Relaxed surfaces of La6RhIr2 (C2/c)

Miller indices refer to the conventional cell with roughly a = 13.6 Å, b = 12.6 Å, c = 7.2 Å, beta = 101.6°. A slab's termination, or an adsorbate's site, needn't be the most stable one. Unless it was free, the lattice is the bulk crystal's, which may come from another functional.

A (110) slab (4 Ir, 12 La and 2 Rh atoms), relaxed in RPBE:
18
Lattice="7.2849 0 0 1.3404 9.2797 0 0 0 24.01" pbc="T T F"
La 1.644 1.342 7.943
La 7.862 5.103 8.69
Ir 6.675 2.578 8.796
La 5.4 0.078 9.386
La 4.223 3.679 10.16
Ir 3.01 1.031 10.399
La 3.124 7.752 10.882
Rh 1.833 5.206 11.052
La 0.579 2.471 11.445
La 6.706 6.256 12.565
Rh 5.452 3.521 12.958
La 4.161 0.975 13.128
Ir 4.275 7.696 13.611
La 3.061 5.049 13.85
La 1.885 8.649 14.624
Ir 7.895 6.149 15.214
La 6.707 3.624 15.32
La 5.64 7.385 16.067

A (110) slab with O added as an adsorbate (4 Ir, 12 La, 1 O and 2 Rh atoms), relaxed in RPBE with the first 9 atoms held:
19
Lattice="7.2849 0 0 1.3404 9.2797 0 0 0 24.01" pbc="T T F"
La 1.644 1.342 6.693
La 7.862 5.103 7.44
Ir 6.675 2.578 7.546
La 5.4 0.078 8.136
La 4.223 3.679 8.91
Ir 3.01 1.031 9.149
La 3.124 7.752 9.632
Rh 1.833 5.206 9.802
La 0.579 2.471 10.195
La 6.716 6.292 11.261
Rh 5.443 3.514 11.617
La 4.199 0.995 11.828
Ir 4.285 7.764 12.336
La 3.196 5.081 12.842
La 1.862 8.69 13.289
Ir 7.939 6.24 13.851
La 6.495 3.778 14.181
O 4.764 5.07 14.774
La 5.498 7.171 14.904

A (110) slab with O added as an adsorbate (4 Ir, 12 La, 1 O and 2 Rh atoms), relaxed in RPBE with the first 9 atoms held:
19
Lattice="7.2849 0 0 1.3404 9.2797 0 0 0 24.01" pbc="T T F"
La 1.644 1.342 6.693
La 7.862 5.103 7.44
Ir 6.675 2.578 7.546
La 5.4 0.078 8.136
La 4.223 3.679 8.91
Ir 3.01 1.031 9.149
La 3.124 7.752 9.632
Rh 1.833 5.206 9.802
La 0.579 2.471 10.195
La 6.754 6.261 11.32
Rh 5.425 3.563 11.682
La 3.711 1.26 12.117
Ir 4.381 7.759 12.329
La 3.175 5.182 12.556
O 1.371 1.808 12.97
La 1.978 8.813 13.305
La 7.154 3.324 13.872
Ir 7.981 6.117 13.92
La 5.798 7.34 14.785

A (110) slab with OH added as an adsorbate (1 H, 4 Ir, 12 La, 1 O and 2 Rh atoms), relaxed in RPBE with the first 9 atoms held:
20
Lattice="7.2849 0 0 1.3404 9.2797 0 0 0 24.01" pbc="T T F"
La 1.644 1.342 6.693
La 7.862 5.103 7.44
Ir 6.675 2.578 7.546
La 5.4 0.078 8.136
La 4.223 3.679 8.91
Ir 3.01 1.031 9.149
La 3.124 7.752 9.632
Rh 1.833 5.206 9.802
La 0.579 2.471 10.195
La 6.71 6.278 11.289
Rh 5.445 3.528 11.671
La 4.188 0.993 11.854
Ir 4.296 7.721 12.365
La 3.126 5.078 12.709
La 1.888 8.667 13.338
Ir 7.902 6.18 13.915
La 6.572 3.697 14.14
La 5.569 7.266 14.882
O 4.653 4.969 15.044
H 3.999 4.703 15.716

A (110) slab with OH added as an adsorbate (1 H, 4 Ir, 12 La, 1 O and 2 Rh atoms), relaxed in RPBE with the first 9 atoms held:
20
Lattice="7.2849 0 0 1.3404 9.2797 0 0 0 24.01" pbc="T T F"
La 1.644 1.342 6.693
La 7.862 5.103 7.44
Ir 6.675 2.578 7.546
La 5.4 0.078 8.136
La 4.223 3.679 8.91
Ir 3.01 1.031 9.149
La 3.124 7.752 9.632
Rh 1.833 5.206 9.802
La 0.579 2.471 10.195
La 6.709 6.208 11.371
Rh 5.446 3.467 11.719
La 4.2 0.957 11.842
Ir 4.274 7.705 12.364
La 3.078 5.076 12.576
La 1.872 8.744 13.482
Ir 7.89 6.127 13.99
La 6.757 3.512 14.183
O 0.692 1.518 14.809
La 5.631 7.333 14.808
H 1.573 1.681 15.194

A (110) slab (8 Ir, 24 La and 4 Rh atoms), relaxed in r2SCAN:
36
Lattice="7.1847 0 0 1.3703 9.1231 0 0 0 33.1422" pbc="T T F"
La 1.598 1.327 7.974
La 7.727 5.06 8.741
Ir 6.571 2.55 8.829
La 5.298 0.074 9.372
La 4.181 3.632 10.198
Ir 2.948 1.015 10.411
La 3.151 7.607 10.93
Rh 1.808 5.147 11.08
La 0.57 2.448 11.461
La 6.642 6.164 12.577
Rh 5.391 3.446 12.941
La 4.133 0.973 13.105
Ir 4.298 7.589 13.642
La 3.06 4.969 13.835
La 1.957 8.638 14.703
Ir 7.897 6.137 15.203
La 6.681 3.469 15.403
La 5.539 7.25 16.193
La 3.016 1.873 16.95
La 1.874 5.654 17.739
Ir 0.658 2.987 17.939
La 6.598 0.485 18.439
La 5.495 4.154 19.307
Ir 4.257 1.535 19.5
La 4.422 8.15 20.037
Rh 3.164 5.678 20.201
La 1.913 2.959 20.566
La 7.985 6.675 21.682
Rh 6.747 3.976 22.063
La 5.404 1.516 22.212
Ir 5.607 8.108 22.732
La 4.374 5.491 22.944
La 3.257 9.049 23.771
Ir 1.984 6.573 24.314
La 0.828 4.063 24.402
La 6.957 7.796 25.169

A (110) slab with La2 beyond the crystal's formula (16 Ir, 50 La and 8 Rh atoms), relaxed in r2SCAN:
74
Lattice="9.2254 0 0 -2.1344 14.21 0 0 0 36.2275" pbc="T T F"
La 1.565 9.691 8.211
La 0.397 5.688 9.429
La -0.733 12.815 9.486
La 2.835 14.182 10.173
La 4.176 7.285 10.266
Ir 1.417 8.161 10.281
Ir 2.403 0.952 10.358
La -1.338 9.071 10.838
La -0.225 1.886 10.885
La 3.166 3.466 11.697
La 2.084 10.641 11.835
Ir 0.402 4.376 11.864
Ir -0.727 11.471 11.984
La 6.982 5.198 12.493
La 5.827 12.253 12.489
Rh 4.326 6.093 12.577
Rh 3.201 13.203 12.664
La 1.499 6.913 12.952
La 0.347 14.026 13.016
La 5.999 1.465 14.101
La 4.924 8.576 14.15
Rh 3.129 2.297 14.456
Rh 2.053 9.389 14.505
La 0.507 3.185 14.591
La -0.589 10.271 14.647
Ir 7.082 3.995 15.159
Ir 5.983 11.099 15.197
La 4.304 4.826 15.348
La 3.213 11.941 15.412
La 7.773 6.458 16.25
La 6.687 13.574 16.247
Ir 6.158 0.222 16.744
Ir 5.101 7.313 16.74
La 3.341 1.014 16.938
La 2.273 8.107 16.958
La 6.932 2.711 17.716
La 5.849 9.812 17.746
La 1.242 4.398 18.482
La 0.159 11.499 18.512
La 4.818 6.103 19.27
La 3.75 13.196 19.289
Ir 1.99 6.897 19.488
Ir 0.933 13.988 19.483
La 0.404 0.636 19.98
La -0.682 7.752 19.978
La 3.878 2.269 20.815
La 2.787 9.384 20.88
Ir 1.108 3.111 21.03
Ir 0.009 10.215 21.069
La 7.68 3.939 21.581
La 6.584 11.025 21.637
Rh 5.038 4.821 21.723
Rh 3.962 11.913 21.771
La 2.167 5.634 22.077
La 1.092 12.745 22.127
La 6.744 0.184 23.212
La 5.592 7.297 23.276
Rh 3.89 1.007 23.564
La 1.264 1.957 23.739
Rh 2.765 8.117 23.65
La 0.109 9.012 23.734
Ir 7.818 2.739 24.243
La 5.007 3.569 24.392
Ir 6.689 9.834 24.364
La 3.925 10.744 24.53
La 7.316 12.324 25.342
La 8.429 5.139 25.39
Ir 5.674 6.049 25.947
Ir 4.688 13.258 25.87
La 2.915 6.925 25.962
La 4.256 0.028 26.055
La 7.824 1.395 26.742
La 6.694 8.522 26.799
La 5.526 4.519 28.016

A (110) slab with La6Rh2 beyond the crystal's formula (12 Ir, 42 La and 8 Rh atoms), relaxed in r2SCAN:
62
Lattice="7.1847 0 0 2.7407 18.2461 0 0 0 33.1422" pbc="T T F"
La 2.992 10.505 8.021
La 8.983 14.134 8.76
Ir 7.909 11.639 8.881
La 6.667 9.109 9.394
La 5.538 12.702 10.225
La 4.036 3.814 10.356
Ir 4.327 10.081 10.437
La 4.443 16.697 10.975
Rh 1.873 4.889 11.107
La 3.052 7.61 11.068
Rh 3.197 14.297 11.075
La 1.933 11.547 11.5
La 0.596 2.512 11.739
La 6.608 6.16 12.581
La 8.012 15.268 12.561
Rh 5.426 3.396 12.812
Rh 6.766 12.554 12.973
La 4.225 0.925 13.116
La 5.516 10.047 13.111
Ir 5.673 16.755 13.52
Ir 4.252 7.573 13.703
La 3.014 4.935 13.841
La 4.427 14.105 13.821
La 3.36 17.816 14.706
La 1.916 8.648 14.758
Ir 7.837 6.141 15.204
Ir 9.264 15.282 15.196
La 6.688 3.467 15.447
La 8.028 12.621 15.429
La 6.927 16.402 16.156
La 5.5 7.245 16.251
La 3.055 1.878 16.891
La 4.369 10.967 16.986
La 1.867 5.656 17.695
La 3.268 14.748 17.713
Ir 0.718 2.983 17.938
Ir 2.032 12.087 17.946
La 6.639 0.475 18.384
La 7.935 9.553 18.437
La 5.541 4.188 19.301
La 6.868 13.264 19.321
Ir 4.303 1.55 19.439
Ir 5.623 10.614 19.622
La 4.33 8.198 20.027
La 5.78 17.322 20.031
Rh 4.53 14.815 20.169
Rh 3.129 5.727 20.331
La 1.947 2.963 20.561
La 3.283 12.101 20.581
La 7.959 6.611 21.403
La 9.363 15.822 21.642
Rh 6.682 4.234 22.035
La 5.503 1.513 22.074
Rh 8.099 13.072 22.067
La 6.852 10.673 22.168
Ir 6.969 17.288 22.705
La 4.52 5.309 22.786
La 5.758 14.667 22.918
La 1.888 0.014 23.748
Ir 3.387 15.73 24.261
La 2.313 13.235 24.383
La 8.304 16.864 25.121

A (110) slab with La2 beyond the crystal's formula (8 Ir, 26 La and 4 Rh atoms), relaxed in r2SCAN:
38
Lattice="7.1847 0 0 1.3703 9.1231 0 0 0 36.2275" pbc="T T F"
La 5.064 2.95 8.174
La 1.633 1.178 9.403
La 0.861 5.01 10.133
Ir 6.512 2.549 10.274
La 6.536 9.107 10.802
La 4.189 3.654 11.796
Ir 2.88 1.024 11.91
La 3.034 7.66 12.512
Rh 1.779 5.155 12.609
La 0.546 2.473 12.991
La 6.604 6.131 14.123
Rh 5.376 3.42 14.478
La 4.112 0.938 14.596
Ir 4.268 7.573 15.171
La 3.028 4.961 15.384
La 1.935 8.64 16.252
Ir 7.875 6.121 16.733
La 6.689 3.444 16.954
La 5.529 7.244 17.726
La 3.026 1.879 18.501
La 1.866 5.679 19.274
Ir 0.68 3.002 19.494
La 6.62 0.483 19.976
La 5.527 4.162 20.843
Ir 4.287 1.55 21.057
La 4.443 8.185 21.631
Rh 3.179 5.703 21.749
La 1.951 2.992 22.104
La 8.009 6.651 23.236
Rh 6.776 3.968 23.619
La 5.521 1.463 23.715
Ir 5.675 8.1 24.318
La 4.366 5.469 24.432
La 2.02 0.016 25.425
Ir 2.043 6.575 25.954
La 7.694 4.113 26.094
La 6.922 7.945 26.824
La 3.491 6.173 28.053

A (110) slab with La8Rh2 beyond the crystal's formula (12 Ir, 44 La and 8 Rh atoms), relaxed in r2SCAN:
64
Lattice="7.1847 0 0 2.7407 18.2461 0 0 0 33.1422" pbc="T T F"
La 2.941 10.357 8.036
La 9.004 14.101 8.725
La 7.801 5.268 8.941
Ir 7.923 11.623 8.882
La 6.662 9.124 9.479
La 5.53 12.717 10.22
La 4.223 3.656 10.294
Ir 4.301 10.116 10.479
La 3.224 7.552 10.955
La 4.42 16.706 10.959
Rh 1.849 4.929 11.129
Rh 3.194 14.306 11.06
La 1.931 11.567 11.507
La 0.574 2.398 11.708
La 7.998 15.279 12.547
La 6.617 6.139 12.581
Rh 5.406 3.368 12.784
Rh 6.759 12.561 12.968
La 4.198 0.918 13.119
La 5.467 10.093 13.175
Ir 5.644 16.771 13.517
Ir 4.272 7.557 13.684
La 4.426 14.116 13.81
La 3.041 4.93 13.892
La 1.905 8.628 14.667
La 3.326 17.813 14.73
Ir 7.84 6.141 15.206
Ir 9.26 15.269 15.182
La 6.699 3.466 15.448
La 8.051 12.599 15.421
La 6.922 16.386 16.138
La 5.478 7.258 16.242
La 3.077 1.865 16.9
La 4.374 10.983 17.005
La 1.856 5.657 17.694
La 3.245 14.77 17.721
Ir 0.715 2.983 17.936
Ir 2.036 12.101 17.96
La 7.97 9.557 18.412
La 6.65 0.495 18.475
La 5.514 4.193 19.25
La 6.87 13.253 19.332
Ir 4.283 1.566 19.458
Ir 5.652 10.598 19.625
La 4.357 8.205 20.024
La 5.828 17.276 19.967
Rh 4.537 14.808 20.174
Rh 3.149 5.755 20.358
La 1.938 2.985 20.561
La 3.298 12.09 20.595
La 7.981 6.726 21.435
La 9.365 15.802 21.635
Rh 6.706 4.194 22.013
Rh 8.102 13.063 22.082
La 5.331 1.571 22.187
La 6.876 10.663 22.183
Ir 6.995 17.253 22.663
La 4.332 5.467 22.848
La 5.766 14.652 22.923
La 1.893 -0.001 23.663
La 0.754 3.855 24.201
Ir 3.373 15.746 24.261
La 2.292 13.268 24.417
La 8.354 17.012 25.107

A (110) slab with Ir2La10 beyond the crystal's formula (14 Ir, 46 La and 6 Rh atoms), relaxed in r2SCAN:
66
Lattice="10.8184 0 0 -3.0955 12.1176 0 0 0 33.1422" pbc="T T F"
La 4.096 3.926 8.014
La 8.057 10.209 8.14
La 7.822 2.806 8.706
Ir 6.337 5.195 8.846
La 5.001 7.614 9.234
La 0.788 1.636 9.743
La 4.655 0.533 10.184
La 8.504 6.566 10.171
Ir 7.152 9.108 10.343
Ir 3.087 2.93 10.418
Rh 7.185 1.731 11.047
La 1.681 5.303 10.993
La 5.566 11.456 10.961
La 5.608 4.234 11.447
La -1.406 10.383 11.714
La 9.315 3.24 12.568
La 2.445 9.273 12.591
Rh 0.77 11.669 12.784
Rh 7.755 5.734 12.9
La 6.301 8.095 13.018
La 2.456 2.045 13.147
Ir 0.973 4.46 13.613
Ir 4.863 10.472 13.628
La 6.417 0.798 13.803
La -0.616 6.829 13.958
La 3.137 5.851 14.7
La 7.021 11.924 14.691
Ir 8.657 2.179 15.197
Ir 1.672 8.239 15.15
La 7.06 4.614 15.424
La 0.096 10.661 15.42
La 0.057 3.56 16.192
La 3.918 9.611 16.177
La 3.805 2.499 16.951
La 7.666 8.565 16.965
La 7.62 1.444 17.718
La 0.67 7.516 17.722
Ir 6.023 3.88 17.945
Ir -0.906 9.938 17.992
La 0.725 0.208 18.442
La 4.563 6.253 18.452
La 1.382 11.348 19.184
La 8.263 5.261 19.339
Ir 2.889 1.599 19.529
Ir 6.721 7.705 19.514
La 1.405 4.013 19.996
La 5.283 10.081 20.124
Rh 6.925 0.325 20.242
Rh -0.004 6.507 20.358
La 5.365 2.819 20.574
La -1.679 8.904 20.551
La 2.172 7.793 21.428
La 9.072 1.825 21.695
La 2.181 0.756 22.149
Rh 7.495 4.328 22.095
La 6.018 6.72 22.181
Ir 0.774 3.129 22.724
Ir 4.433 9.068 22.799
La -0.793 5.525 22.958
La 3.08 11.61 22.971
La 3.074 4.423 23.399
La 6.584 10.563 23.908
Ir 8.343 0.864 24.296
La 6.858 3.252 24.436
La 3.527 7.967 25.002
La -0.235 2.133 25.128

A (110) slab with La6Rh2 beyond the crystal's formula (4 Ir, 18 La and 4 Rh atoms), relaxed in r2SCAN:
26
Lattice="7.1847 0 0 1.3703 9.1231 0 0 0 28.3612" pbc="T T F"
La 4.069 3.747 8.006
La 3.004 7.514 8.682
Rh 1.914 4.935 8.764
La 0.601 2.474 9.402
La 6.62 6.131 10.157
Rh 5.451 3.379 10.447
La 4.213 0.898 10.765
Ir 4.272 7.608 11.161
La 3.035 4.941 11.452
La 1.95 8.694 12.339
Ir 7.842 6.153 12.787
La 6.711 3.475 13.074
La 5.519 7.271 13.801
La 3.036 1.852 14.56
La 1.844 5.648 15.287
Ir 0.713 2.97 15.574
La 6.605 0.429 16.022
La 5.52 4.182 16.909
Ir 4.283 1.515 17.201
La 4.342 8.225 17.596
Rh 3.104 5.744 17.914
La 1.935 2.992 18.205
La 7.954 6.649 18.96
Rh 6.641 4.188 19.597
La 5.551 1.609 19.679
La 4.486 5.376 20.355

A (110) slab with Ir4La12 beyond the crystal's formula (16 Ir, 48 La and 6 Rh atoms), relaxed in r2SCAN:
70
Lattice="9.2254 0 0 -2.1344 14.21 0 0 0 33.1422" pbc="T T F"
La 0.553 5.644 8.029
La -0.607 12.839 7.982
La 5.064 0.241 8.74
La 3.985 7.335 8.817
Ir 2.397 0.997 8.858
Ir 1.478 8.029 8.935
La -0.246 1.865 9.437
La -1.254 8.952 9.356
La 3.134 3.441 10.213
La 2.103 10.614 10.181
Ir -0.685 11.414 10.395
Ir 0.411 4.34 10.489
La 6.957 5.139 10.946
La 5.859 12.193 10.926
Rh 3.23 13.188 11.072
La 0.373 13.984 11.471
La 1.333 6.905 11.59
La 6.016 1.457 12.565
La 4.974 8.591 12.599
Rh 3.171 2.308 12.928
Rh 2.114 9.353 12.912
La 0.503 3.149 13.147
La -0.557 10.252 13.088
Ir 7.027 4.013 13.603
Ir 6.006 11.082 13.645
La 3.243 11.93 13.827
La 4.279 4.778 13.887
La 7.747 6.464 14.704
La 6.711 13.562 14.717
Ir 6.192 0.22 15.203
Ir 5.073 7.291 15.161
La 3.373 1.014 15.419
La 2.29 8.127 15.409
La 6.929 2.723 16.183
La 5.848 9.803 16.186
La 1.243 4.407 16.956
La 0.162 11.487 16.959
La 4.801 6.083 17.733
La 3.717 13.196 17.723
Ir 0.899 13.99 17.94
Ir 2.017 6.919 17.981
La 0.38 0.648 18.426
La -0.656 7.746 18.438
La 3.848 2.28 19.315
La 2.812 9.432 19.255
Ir 1.085 3.128 19.497
Ir 0.064 10.197 19.539
La 6.588 11.061 19.995
La 7.648 3.958 20.054
Rh 4.977 4.857 20.231
Rh 3.92 11.902 20.214
La 2.117 5.619 20.543
La 1.075 12.753 20.578
La 5.758 7.305 21.552
La 6.718 0.226 21.671
Rh 3.861 1.022 22.07
La 1.232 2.017 22.217
La 0.134 9.071 22.196
Ir 7.776 2.796 22.747
Ir 6.68 9.87 22.653
La 3.957 10.769 22.929
La 4.988 3.596 22.961
La 7.337 12.345 23.705
La 8.344 5.258 23.786
Ir 5.613 6.181 24.207
La 3.106 6.875 24.326
Ir 4.694 13.213 24.284
La 2.027 13.969 24.403
La 6.538 8.566 25.113
La 7.698 1.371 25.16

A (110) slab with La8Rh beyond the crystal's formula (14 Ir, 50 La and 8 Rh atoms), relaxed in r2SCAN:
72
Lattice="9.2254 0 0 -2.1344 14.21 0 0 0 36.2275" pbc="T T F"
La 1.454 9.78 8.276
La 0.343 5.646 9.445
La -0.725 12.749 9.548
La 4.108 7.267 10.246
La 3.052 13.933 10.17
Ir 1.351 8.125 10.299
La 7.857 9.065 10.855
La 8.778 1.772 11.099
La 3.169 3.482 11.724
Ir 0.391 4.227 11.845
La 2.128 10.576 11.853
Ir -0.638 11.552 11.956
La 6.96 5.164 12.471
La 5.906 12.274 12.495
Rh 4.281 6.061 12.591
Rh 3.196 13.263 12.569
La 1.466 6.849 12.955
La 0.369 14.039 13.113
La 5.988 1.504 14.113
La 4.922 8.561 14.151
Rh 3.144 2.282 14.384
Rh 2.056 9.368 14.503
La 0.5 3.141 14.617
La -0.571 10.285 14.635
Ir 7.085 4.008 15.164
Ir 5.986 11.102 15.174
La 4.319 4.839 15.36
La 3.216 11.934 15.393
La 7.796 6.471 16.245
La 6.687 13.587 16.214
Ir 6.152 0.222 16.724
Ir 5.117 7.326 16.746
La 3.348 0.994 16.961
La 2.277 8.105 16.965
La 6.922 2.722 17.725
La 5.851 9.827 17.734
La 1.24 4.383 18.493
La 0.169 11.488 18.503
La 4.814 6.105 19.263
La 3.743 13.216 19.267
Ir 1.974 6.884 19.481
Ir 0.939 13.988 19.503
La 0.404 0.623 20.013
La -0.705 7.739 19.982
La 3.875 2.276 20.834
La 2.772 9.371 20.867
Ir 1.105 3.108 21.054
Ir 0.006 10.202 21.064
La 7.662 3.925 21.593
La 6.591 11.069 21.611
Rh 5.035 4.842 21.724
Rh 3.947 11.928 21.844
La 2.169 5.649 22.076
La 1.103 12.706 22.114
La 6.722 0.171 23.115
La 5.625 7.361 23.273
Rh 2.81 8.149 23.637
Rh 3.895 0.947 23.659
La 1.185 1.936 23.732
La 0.131 9.046 23.756
Ir 7.729 2.658 24.271
La 4.963 3.634 24.375
Ir 6.7 9.983 24.382
La 3.922 10.728 24.503
La -1.687 12.438 25.128
La -0.766 5.144 25.372
Ir 5.74 6.085 25.929
La 2.983 6.943 25.982
La 4.039 0.277 26.057
La 7.816 1.461 26.68
La 6.748 8.564 26.783
La 5.637 4.43 27.951
